Relaxed structures: SrAl2Po4

In SrAl2Po4, a fraction x of the Al atoms was replaced by Ga. Every composition used one cell of 7 atoms with 2 of these sites, and the atoms and the lattice relaxed.

SrAl2Po4 (I422), relaxed in rev-vdW-DF2 (CP2K):
{"group": "I422", "cell": {"a": 8.572, "c": 6.931}, "sites": [["Al", "4c", 0, 0.5, 0], ["Po", "8j", 0.1779, 0.3221, 0.75], ["Sr", "2a", 0, 0, 0]]}

SrAlGaPo4 (I222), relaxed in r2SCAN (our DFT code):
{"group": "I222", "cell": {"a": 6.906, "b": 8.553, "c": 8.603}, "sites": [["Al", "2c", 0, 0, 0.5], ["Ga", "2d", 0, 0.5, 0], ["Po", "8k", 0.2489, 0.1762, 0.675], ["Sr", "2a", 0, 0, 0]]}

SrAlGaPo4 (I222), relaxed in PBEsol (our DFT code):
{"group": "I222", "cell": {"a": 6.809, "b": 8.359, "c": 8.405}, "sites": [["Al", "2c", 0, 0, 0.5], ["Ga", "2d", 0, 0.5, 0], ["Po", "8k", 0.2491, 0.1823, 0.6814], ["Sr", "2a", 0, 0, 0]]}

SrAlGaPo4 (I222), relaxed in rev-vdW-DF2 (CP2K):
{"group": "I222", "cell": {"a": 6.938, "b": 8.495, "c": 8.598}, "sites": [["Al", "2c", 0, 0, 0.5], ["Ga", "2d", 0, 0.5, 0], ["Po", "8k", 0.2465, 0.181, 0.6789], ["Sr", "2a", 0, 0, 0]]}

SrGa2Po4 (I422), relaxed in PBEsol (our DFT code):
{"group": "I422", "cell": {"a": 8.375, "c": 6.756}, "sites": [["Ga", "4c", 0, 0.5, 0], ["Po", "8j", 0.1838, 0.3162, 0.75], ["Sr", "2a", 0, 0, 0]]}
